Relaxed structures from a DFT study of Ir(CH2CHCH2)3 adsorbed on Ir(111)

They can include metastable forms and reference structures, such as a clean host or a free molecule. Learned potentials proposed many of the starting structures, and made any amorphous part.

A slab (C9H15Ir151), relaxed in rev-vdW-DF2 with the first 100 atoms held:
175
Lattice="13.643 0 0 -6.8215 11.8152 0 0 0 30" pbc="T T F"
Ir 1.364 0.788 6
Ir 4.093 0.788 6
Ir 6.821 0.788 6
Ir 9.55 0.788 6
Ir 12.279 0.788 6
Ir 0 3.151 6
Ir 2.729 3.151 6
Ir 5.457 3.151 6
Ir 8.186 3.151 6
Ir 10.914 3.151 6
Ir -1.364 5.514 6
Ir 1.364 5.514 6
Ir 4.093 5.514 6
Ir 6.822 5.514 6
Ir 9.55 5.514 6
Ir -2.729 7.877 6
Ir 0 7.877 6
Ir 2.729 7.877 6
Ir 5.457 7.877 6
Ir 8.186 7.877 6
Ir -4.093 10.24 6
Ir -1.364 10.24 6
Ir 1.364 10.24 6
Ir 4.093 10.24 6
Ir 6.822 10.24 6
Ir 0 0 8.228
Ir 2.729 0 8.228
Ir 5.457 0 8.228
Ir 8.186 0 8.228
Ir 10.914 0 8.228
Ir -1.364 2.363 8.228
Ir 1.364 2.363 8.228
Ir 4.093 2.363 8.228
Ir 6.822 2.363 8.228
Ir 9.55 2.363 8.228
Ir -2.729 4.726 8.228
Ir 0 4.726 8.228
Ir 2.729 4.726 8.228
Ir 5.457 4.726 8.228
Ir 8.186 4.726 8.228
Ir -4.093 7.089 8.228
Ir -1.364 7.089 8.228
Ir 1.364 7.089 8.228
Ir 4.093 7.089 8.228
Ir 6.821 7.089 8.228
Ir -5.457 9.452 8.228
Ir -2.729 9.452 8.228
Ir 0 9.452 8.228
Ir 2.729 9.452 8.228
Ir 5.457 9.452 8.228
Ir 0 1.575 10.456
Ir 2.729 1.575 10.456
Ir 5.457 1.575 10.456
Ir 8.186 1.575 10.456
Ir 10.914 1.575 10.456
Ir -1.364 3.938 10.456
Ir 1.364 3.938 10.456
Ir 4.093 3.938 10.456
Ir 6.822 3.938 10.456
Ir 9.55 3.938 10.456
Ir -2.729 6.301 10.456
Ir 0 6.301 10.456
Ir 2.729 6.301 10.456
Ir 5.457 6.301 10.456
Ir 8.186 6.301 10.456
Ir -4.093 8.665 10.456
Ir -1.364 8.665 10.456
Ir 1.364 8.665 10.456
Ir 4.093 8.665 10.456
Ir 6.821 8.665 10.456
Ir -5.457 11.027 10.456
Ir -2.729 11.027 10.456
Ir 0 11.027 10.456
Ir 2.729 11.027 10.456
Ir 5.457 11.027 10.456
Ir 1.364 0.788 12.684
Ir 4.093 0.788 12.684
Ir 6.821 0.788 12.684
Ir 9.55 0.788 12.684
Ir 12.279 0.788 12.684
Ir 0 3.151 12.684
Ir 2.729 3.151 12.684
Ir 5.457 3.151 12.684
Ir 8.186 3.151 12.684
Ir 10.914 3.151 12.684
Ir -1.364 5.514 12.684
Ir 1.364 5.514 12.684
Ir 4.093 5.514 12.684
Ir 6.822 5.514 12.684
Ir 9.55 5.514 12.684
Ir -2.729 7.877 12.684
Ir 0 7.877 12.684
Ir 2.729 7.877 12.684
Ir 5.457 7.877 12.684
Ir 8.186 7.877 12.684
Ir -4.093 10.24 12.684
Ir -1.364 10.24 12.684
Ir 1.364 10.24 12.684
Ir 4.093 10.24 12.684
Ir 6.822 10.24 12.684
Ir -1.361 2.363 14.901
Ir 1.366 2.361 14.902
Ir 4.092 2.362 14.899
Ir 6.824 2.361 14.9
Ir 9.553 2.362 14.902
Ir -2.724 4.726 14.902
Ir 0.007 4.729 14.901
Ir 2.73 4.734 14.919
Ir 5.457 4.725 14.898
Ir 8.189 4.725 14.902
Ir -4.089 7.089 14.9
Ir -1.354 7.09 14.901
Ir 1.378 7.097 14.942
Ir 4.086 7.086 14.909
Ir 6.822 7.091 14.899
Ir 0.006 9.448 14.912
Ir 2.721 9.444 14.914
Ir 5.439 9.442 14.932
Ir -5.458 9.452 14.901
Ir -2.725 9.451 14.902
Ir -4.091 11.814 14.901
Ir -1.363 11.811 14.9
Ir 1.366 11.81 14.899
Ir 4.096 11.812 14.9
Ir 6.822 11.812 14.902
Ir -0.001 1.573 17.088
Ir 2.731 1.572 17.087
Ir 5.457 1.573 17.086
Ir 8.186 1.578 17.086
Ir 10.919 1.581 17.088
Ir -1.364 3.937 17.09
Ir 1.356 3.922 17.085
Ir 4.108 3.919 17.081
Ir 6.826 3.934 17.086
Ir 9.553 3.938 17.084
Ir -2.729 6.302 17.089
Ir -0.029 6.285 17.086
Ir 5.49 6.286 17.072
Ir 8.193 6.301 17.087
Ir -4.093 8.665 17.088
Ir -1.376 8.661 17.082
Ir 4.112 8.672 17.119
Ir 6.84 8.664 17.087
Ir -5.453 11.028 17.087
Ir -2.729 11.028 17.087
Ir -0.007 11.043 17.08
Ir 5.466 11.042 17.092
Ir 2.737 11.062 17.075
Ir 2.741 6.269 17.158
Ir 1.348 8.692 17.172
H 3.831 8.48 19.148
C 2.813 6.474 19.328
C 1.63 8.697 19.292
C 2.879 7.939 19.503
H 3.702 5.873 19.585
H 1.693 9.744 19.617
H 1.883 6.024 19.694
H 0.75 8.205 19.73
H 6.019 6.918 19.924
H 5.915 8.674 20.472
C 5.733 7.619 20.716
Ir 3.712 7.532 21.502
H 1.007 6.877 21.664
H 1.542 9.329 21.924
C 5.735 7.195 22.077
H 5.996 6.174 22.364
C 1.78 7.217 22.355
C 2.087 8.591 22.513
H 2.665 5.249 22.678
C 2.731 6.308 22.943
H 5.291 9.182 22.883
C 5.121 8.107 22.999
H 2.508 8.959 23.451
H 3.1 6.501 23.954
H 4.961 7.782 24.031

A slab (C9H15Ir151), relaxed in rev-vdW-DF2 with the first 100 atoms held:
175
Lattice="13.643 0 0 -6.8215 11.8152 0 0 0 30" pbc="T T F"
Ir 1.364 0.788 6
Ir 4.093 0.788 6
Ir 6.821 0.788 6
Ir 9.55 0.788 6
Ir 12.279 0.788 6
Ir 0 3.151 6
Ir 2.729 3.151 6
Ir 5.457 3.151 6
Ir 8.186 3.151 6
Ir 10.914 3.151 6
Ir -1.364 5.514 6
Ir 1.364 5.514 6
Ir 4.093 5.514 6
Ir 6.822 5.514 6
Ir 9.55 5.514 6
Ir -2.729 7.877 6
Ir 0 7.877 6
Ir 2.729 7.877 6
Ir 5.457 7.877 6
Ir 8.186 7.877 6
Ir -4.093 10.24 6
Ir -1.364 10.24 6
Ir 1.364 10.24 6
Ir 4.093 10.24 6
Ir 6.822 10.24 6
Ir 0 0 8.228
Ir 2.729 0 8.228
Ir 5.457 0 8.228
Ir 8.186 0 8.228
Ir 10.914 0 8.228
Ir -1.364 2.363 8.228
Ir 1.364 2.363 8.228
Ir 4.093 2.363 8.228
Ir 6.822 2.363 8.228
Ir 9.55 2.363 8.228
Ir -2.729 4.726 8.228
Ir 0 4.726 8.228
Ir 2.729 4.726 8.228
Ir 5.457 4.726 8.228
Ir 8.186 4.726 8.228
Ir -4.093 7.089 8.228
Ir -1.364 7.089 8.228
Ir 1.364 7.089 8.228
Ir 4.093 7.089 8.228
Ir 6.821 7.089 8.228
Ir -5.457 9.452 8.228
Ir -2.729 9.452 8.228
Ir 0 9.452 8.228
Ir 2.729 9.452 8.228
Ir 5.457 9.452 8.228
Ir 0 1.575 10.456
Ir 2.729 1.575 10.456
Ir 5.457 1.575 10.456
Ir 8.186 1.575 10.456
Ir 10.914 1.575 10.456
Ir -1.364 3.938 10.456
Ir 1.364 3.938 10.456
Ir 4.093 3.938 10.456
Ir 6.822 3.938 10.456
Ir 9.55 3.938 10.456
Ir -2.729 6.301 10.456
Ir 0 6.301 10.456
Ir 2.729 6.301 10.456
Ir 5.457 6.301 10.456
Ir 8.186 6.301 10.456
Ir -4.093 8.665 10.456
Ir -1.364 8.665 10.456
Ir 1.364 8.665 10.456
Ir 4.093 8.665 10.456
Ir 6.821 8.665 10.456
Ir -5.457 11.027 10.456
Ir -2.729 11.027 10.456
Ir 0 11.027 10.456
Ir 2.729 11.027 10.456
Ir 5.457 11.027 10.456
Ir 1.364 0.788 12.684
Ir 4.093 0.788 12.684
Ir 6.821 0.788 12.684
Ir 9.55 0.788 12.684
Ir 12.279 0.788 12.684
Ir 0 3.151 12.684
Ir 2.729 3.151 12.684
Ir 5.457 3.151 12.684
Ir 8.186 3.151 12.684
Ir 10.914 3.151 12.684
Ir -1.364 5.514 12.684
Ir 1.364 5.514 12.684
Ir 4.093 5.514 12.684
Ir 6.822 5.514 12.684
Ir 9.55 5.514 12.684
Ir -2.729 7.877 12.684
Ir 0 7.877 12.684
Ir 2.729 7.877 12.684
Ir 5.457 7.877 12.684
Ir 8.186 7.877 12.684
Ir -4.093 10.24 12.684
Ir -1.364 10.24 12.684
Ir 1.364 10.24 12.684
Ir 4.093 10.24 12.684
Ir 6.822 10.24 12.684
Ir 2.734 -0.001 14.906
Ir 10.915 0.001 14.902
Ir -1.362 2.362 14.905
Ir 1.368 2.361 14.904
Ir 4.095 2.358 14.902
Ir 6.825 2.356 14.9
Ir 9.554 2.36 14.902
Ir -2.725 4.725 14.903
Ir 0.002 4.724 14.905
Ir 2.731 4.724 14.902
Ir 5.46 4.723 14.902
Ir 8.19 4.724 14.902
Ir -4.09 7.088 14.904
Ir -1.36 7.09 14.907
Ir 1.364 7.089 14.902
Ir 4.096 7.088 14.903
Ir 6.824 7.087 14.905
Ir -5.453 9.451 14.904
Ir -2.721 9.451 14.902
Ir 0.003 9.463 14.923
Ir 2.727 9.454 14.902
Ir 5.46 9.451 14.903
Ir -6.818 11.814 14.903
Ir -1.352 11.807 14.918
Ir 1.359 11.809 14.92
Ir 0.002 1.575 17.089
Ir 2.727 1.576 17.091
Ir 5.454 1.586 17.08
Ir 8.195 1.596 17.083
Ir 10.917 1.575 17.093
Ir -1.363 3.938 17.089
Ir 1.366 3.936 17.089
Ir 4.094 3.938 17.088
Ir 6.824 3.942 17.085
Ir 9.553 3.941 17.092
Ir -2.729 6.297 17.091
Ir 0.003 6.298 17.09
Ir 2.732 6.296 17.088
Ir 5.459 6.3 17.088
Ir 8.187 6.3 17.088
Ir -1.376 8.648 17.089
Ir 1.379 8.646 17.078
Ir -4.094 8.663 17.09
Ir 4.095 8.662 17.089
Ir 6.823 8.663 17.088
Ir -5.459 11.027 17.09
Ir -2.745 11.023 17.084
Ir 2.752 11.022 17.082
Ir 5.46 11.028 17.089
Ir -0.009 11.024 17.215
C 0.135 10.904 19.309
H 7.653 0.078 19.367
H 0.771 10.058 19.597
H 5.591 2.345 19.717
H -1.868 11.643 19.943
H 9.561 1.567 20.088
C -0.974 11.097 20.26
C 6.218 2.398 20.613
H 6.963 3.197 20.605
H 2.664 10.831 20.569
C 9.197 1.679 21.117
Ir 7.319 0.554 21.207
H 9.214 2.704 21.494
C -0.842 10.595 21.57
C 2.309 11.105 21.569
C 5.733 1.855 21.823
H -0.199 9.736 21.765
H 4.748 1.381 21.862
C 9.337 0.605 22.042
H 2.247 10.284 22.285
H -1.653 10.75 22.285
C 6.671 1.694 22.903
H 9.364 0.801 23.117
H 7.386 2.498 23.102
H 6.348 1.144 23.791

A slab (C9H15Ir151), relaxed in rev-vdW-DF2 with the first 100 atoms held:
175
Lattice="13.643 0 0 -6.8215 11.8152 0 0 0 30" pbc="T T F"
Ir 1.364 0.788 6
Ir 4.093 0.788 6
Ir 6.821 0.788 6
Ir 9.55 0.788 6
Ir 12.279 0.788 6
Ir 0 3.151 6
Ir 2.729 3.151 6
Ir 5.457 3.151 6
Ir 8.186 3.151 6
Ir 10.914 3.151 6
Ir -1.364 5.514 6
Ir 1.364 5.514 6
Ir 4.093 5.514 6
Ir 6.822 5.514 6
Ir 9.55 5.514 6
Ir -2.729 7.877 6
Ir 0 7.877 6
Ir 2.729 7.877 6
Ir 5.457 7.877 6
Ir 8.186 7.877 6
Ir -4.093 10.24 6
Ir -1.364 10.24 6
Ir 1.364 10.24 6
Ir 4.093 10.24 6
Ir 6.822 10.24 6
Ir 0 0 8.228
Ir 2.729 0 8.228
Ir 5.457 0 8.228
Ir 8.186 0 8.228
Ir 10.914 0 8.228
Ir -1.364 2.363 8.228
Ir 1.364 2.363 8.228
Ir 4.093 2.363 8.228
Ir 6.822 2.363 8.228
Ir 9.55 2.363 8.228
Ir -2.729 4.726 8.228
Ir 0 4.726 8.228
Ir 2.729 4.726 8.228
Ir 5.457 4.726 8.228
Ir 8.186 4.726 8.228
Ir -4.093 7.089 8.228
Ir -1.364 7.089 8.228
Ir 1.364 7.089 8.228
Ir 4.093 7.089 8.228
Ir 6.821 7.089 8.228
Ir -5.457 9.452 8.228
Ir -2.729 9.452 8.228
Ir 0 9.452 8.228
Ir 2.729 9.452 8.228
Ir 5.457 9.452 8.228
Ir 0 1.575 10.456
Ir 2.729 1.575 10.456
Ir 5.457 1.575 10.456
Ir 8.186 1.575 10.456
Ir 10.914 1.575 10.456
Ir -1.364 3.938 10.456
Ir 1.364 3.938 10.456
Ir 4.093 3.938 10.456
Ir 6.822 3.938 10.456
Ir 9.55 3.938 10.456
Ir -2.729 6.301 10.456
Ir 0 6.301 10.456
Ir 2.729 6.301 10.456
Ir 5.457 6.301 10.456
Ir 8.186 6.301 10.456
Ir -4.093 8.665 10.456
Ir -1.364 8.665 10.456
Ir 1.364 8.665 10.456
Ir 4.093 8.665 10.456
Ir 6.821 8.665 10.456
Ir -5.457 11.027 10.456
Ir -2.729 11.027 10.456
Ir 0 11.027 10.456
Ir 2.729 11.027 10.456
Ir 5.457 11.027 10.456
Ir 1.364 0.788 12.684
Ir 4.093 0.788 12.684
Ir 6.821 0.788 12.684
Ir 9.55 0.788 12.684
Ir 12.279 0.788 12.684
Ir 0 3.151 12.684
Ir 2.729 3.151 12.684
Ir 5.457 3.151 12.684
Ir 8.186 3.151 12.684
Ir 10.914 3.151 12.684
Ir -1.364 5.514 12.684
Ir 1.364 5.514 12.684
Ir 4.093 5.514 12.684
Ir 6.822 5.514 12.684
Ir 9.55 5.514 12.684
Ir -2.729 7.877 12.684
Ir 0 7.877 12.684
Ir 2.729 7.877 12.684
Ir 5.457 7.877 12.684
Ir 8.186 7.877 12.684
Ir -4.093 10.24 12.684
Ir -1.364 10.24 12.684
Ir 1.364 10.24 12.684
Ir 4.093 10.24 12.684
Ir 6.822 10.24 12.684
Ir 0.005 0.001 14.9
Ir 5.445 0.006 14.942
Ir 8.179 0.001 14.903
Ir 10.915 0 14.9
Ir -1.359 2.362 14.9
Ir 1.384 2.351 14.935
Ir 4.104 2.355 14.914
Ir 6.817 2.359 14.913
Ir 9.55 2.363 14.903
Ir -2.727 4.725 14.902
Ir 0.003 4.722 14.9
Ir 2.73 4.721 14.899
Ir 5.461 4.722 14.898
Ir 8.188 4.723 14.9
Ir -4.089 7.089 14.9
Ir -1.364 7.089 14.903
Ir 1.364 7.089 14.9
Ir 4.094 7.088 14.902
Ir 6.823 7.088 14.899
Ir -5.452 9.451 14.899
Ir -2.727 9.457 14.911
Ir -0.005 9.458 14.903
Ir 2.728 9.453 14.902
Ir 5.459 9.452 14.902
Ir -4.08 11.81 14.914
Ir -0.021 1.574 17.089
Ir 2.714 1.582 17.123
Ir 8.197 1.573 17.083
Ir 10.914 1.577 17.089
Ir -1.367 3.94 17.088
Ir 9.551 3.941 17.087
Ir 1.354 3.958 17.086
Ir 4.09 3.976 17.072
Ir 6.83 3.955 17.082
Ir -2.73 6.3 17.086
Ir -0.002 6.301 17.088
Ir 2.724 6.308 17.089
Ir 5.458 6.306 17.086
Ir 8.185 6.302 17.087
Ir -4.102 8.649 17.081
Ir -1.357 8.656 17.083
Ir 1.364 8.664 17.088
Ir 4.092 8.665 17.084
Ir 6.818 8.662 17.086
Ir -5.491 11.012 17.073
Ir 0.026 11.013 17.089
Ir 2.729 11.028 17.088
Ir 5.45 11.028 17.089
Ir 5.474 1.6 17.172
Ir -2.742 11.002 17.172
H 2.947 1.423 19.025
C 5.166 1.624 19.299
C -2.901 11.259 19.288
C 3.88 0.912 19.528
H 5.171 2.68 19.604
H -3.804 10.728 19.619
H -2.003 10.803 19.73
H 6.012 1.088 19.754
H 2.492 3.485 19.776
H 0.867 1.583 20.03
C 2.183 3.134 20.769
C 1.263 2.072 20.928
Ir 3.271 1.46 21.533
H 0.64 1.996 21.822
H 3.78 4.137 21.86
C 2.9 3.495 21.963
H -1.187 11.791 22.129
H -2.752 10.833 22.28
C -2.244 11.796 22.402
H 2.352 3.62 22.903
C 4.112 0.887 23.406
H 2.071 0.095 23.505
C 2.704 0.983 23.594
H 4.783 1.622 23.859
H 2.313 1.765 24.247

A slab (C9H15Ir151), relaxed in rev-vdW-DF2 with the first 100 atoms held:
175
Lattice="13.643 0 0 -6.8215 11.8152 0 0 0 30" pbc="T T F"
Ir 1.364 0.788 6
Ir 4.093 0.788 6
Ir 6.821 0.788 6
Ir 9.55 0.788 6
Ir 12.279 0.788 6
Ir 0 3.151 6
Ir 2.729 3.151 6
Ir 5.457 3.151 6
Ir 8.186 3.151 6
Ir 10.914 3.151 6
Ir -1.364 5.514 6
Ir 1.364 5.514 6
Ir 4.093 5.514 6
Ir 6.822 5.514 6
Ir 9.55 5.514 6
Ir -2.729 7.877 6
Ir 0 7.877 6
Ir 2.729 7.877 6
Ir 5.457 7.877 6
Ir 8.186 7.877 6
Ir -4.093 10.24 6
Ir -1.364 10.24 6
Ir 1.364 10.24 6
Ir 4.093 10.24 6
Ir 6.822 10.24 6
Ir 0 0 8.228
Ir 2.729 0 8.228
Ir 5.457 0 8.228
Ir 8.186 0 8.228
Ir 10.914 0 8.228
Ir -1.364 2.363 8.228
Ir 1.364 2.363 8.228
Ir 4.093 2.363 8.228
Ir 6.822 2.363 8.228
Ir 9.55 2.363 8.228
Ir -2.729 4.726 8.228
Ir 0 4.726 8.228
Ir 2.729 4.726 8.228
Ir 5.457 4.726 8.228
Ir 8.186 4.726 8.228
Ir -4.093 7.089 8.228
Ir -1.364 7.089 8.228
Ir 1.364 7.089 8.228
Ir 4.093 7.089 8.228
Ir 6.821 7.089 8.228
Ir -5.457 9.452 8.228
Ir -2.729 9.452 8.228
Ir 0 9.452 8.228
Ir 2.729 9.452 8.228
Ir 5.457 9.452 8.228
Ir 0 1.575 10.456
Ir 2.729 1.575 10.456
Ir 5.457 1.575 10.456
Ir 8.186 1.575 10.456
Ir 10.914 1.575 10.456
Ir -1.364 3.938 10.456
Ir 1.364 3.938 10.456
Ir 4.093 3.938 10.456
Ir 6.822 3.938 10.456
Ir 9.55 3.938 10.456
Ir -2.729 6.301 10.456
Ir 0 6.301 10.456
Ir 2.729 6.301 10.456
Ir 5.457 6.301 10.456
Ir 8.186 6.301 10.456
Ir -4.093 8.665 10.456
Ir -1.364 8.665 10.456
Ir 1.364 8.665 10.456
Ir 4.093 8.665 10.456
Ir 6.821 8.665 10.456
Ir -5.457 11.027 10.456
Ir -2.729 11.027 10.456
Ir 0 11.027 10.456
Ir 2.729 11.027 10.456
Ir 5.457 11.027 10.456
Ir 1.364 0.788 12.684
Ir 4.093 0.788 12.684
Ir 6.821 0.788 12.684
Ir 9.55 0.788 12.684
Ir 12.279 0.788 12.684
Ir 0 3.151 12.684
Ir 2.729 3.151 12.684
Ir 5.457 3.151 12.684
Ir 8.186 3.151 12.684
Ir 10.914 3.151 12.684
Ir -1.364 5.514 12.684
Ir 1.364 5.514 12.684
Ir 4.093 5.514 12.684
Ir 6.822 5.514 12.684
Ir 9.55 5.514 12.684
Ir -2.729 7.877 12.684
Ir 0 7.877 12.684
Ir 2.729 7.877 12.684
Ir 5.457 7.877 12.684
Ir 8.186 7.877 12.684
Ir -4.093 10.24 12.684
Ir -1.364 10.24 12.684
Ir 1.364 10.24 12.684
Ir 4.093 10.24 12.684
Ir 6.822 10.24 12.684
Ir -1.357 2.363 14.9
Ir 1.367 2.37 14.918
Ir 4.09 2.364 14.902
Ir 6.824 2.362 14.901
Ir 9.554 2.361 14.904
Ir -2.724 4.726 14.902
Ir 0.013 4.718 14.924
Ir 2.721 4.718 14.921
Ir 5.457 4.726 14.903
Ir 8.188 4.725 14.903
Ir -4.09 7.087 14.905
Ir -1.361 7.084 14.907
Ir 1.367 7.082 14.902
Ir 4.094 7.085 14.906
Ir 6.823 7.088 14.905
Ir -5.455 9.45 14.904
Ir -2.727 9.449 14.902
Ir 0.003 9.449 14.903
Ir 2.731 9.45 14.904
Ir 5.46 9.45 14.904
Ir -6.817 11.813 14.901
Ir -4.093 11.814 14.902
Ir -1.363 11.813 14.902
Ir 1.367 11.814 14.905
Ir 4.096 11.814 14.903
Ir -0.018 1.555 17.081
Ir 2.742 1.557 17.082
Ir 5.463 1.573 17.083
Ir 8.186 1.574 17.088
Ir 10.914 1.575 17.09
Ir -1.384 3.934 17.079
Ir 4.11 3.937 17.082
Ir 6.824 3.938 17.089
Ir 9.548 3.938 17.089
Ir -2.73 6.301 17.09
Ir -0.005 6.318 17.086
Ir 2.736 6.32 17.087
Ir 5.46 6.301 17.092
Ir 8.186 6.301 17.089
Ir -4.093 8.663 17.089
Ir -1.365 8.666 17.09
Ir 1.365 8.666 17.09
Ir 4.095 8.667 17.091
Ir 6.822 8.663 17.089
Ir -5.455 11.024 17.092
Ir -2.727 11.024 17.09
Ir 0.001 11.027 17.088
Ir 2.729 11.027 17.088
Ir 5.457 11.023 17.091
Ir 1.369 3.948 17.213
H 1.49 2.702 19.285
C 1.243 3.891 19.318
H 0.202 4.016 19.645
H 4.62 2.43 19.741
H 3.211 4.749 19.918
H -0.166 1.234 19.953
H -5.013 11.613 20.202
C 2.201 4.494 20.256
H 4.154 0.857 20.583
C 4.158 1.947 20.607
C 0.319 1.173 20.939
C 1.488 0.379 21.072
Ir 2.035 2.533 21.122
C 1.78 4.687 21.592
H -0.811 2.836 21.726
C 4.056 2.659 21.82
H 0.726 4.865 21.808
C -0.006 2.127 21.932
H 4.437 3.682 21.882
H -5.062 11.778 22.045
H 2.485 5.109 22.313
C 3.214 2.126 22.865
H 0.17 1.909 22.988
H 3.259 1.056 23.084
H 3.033 2.755 23.74
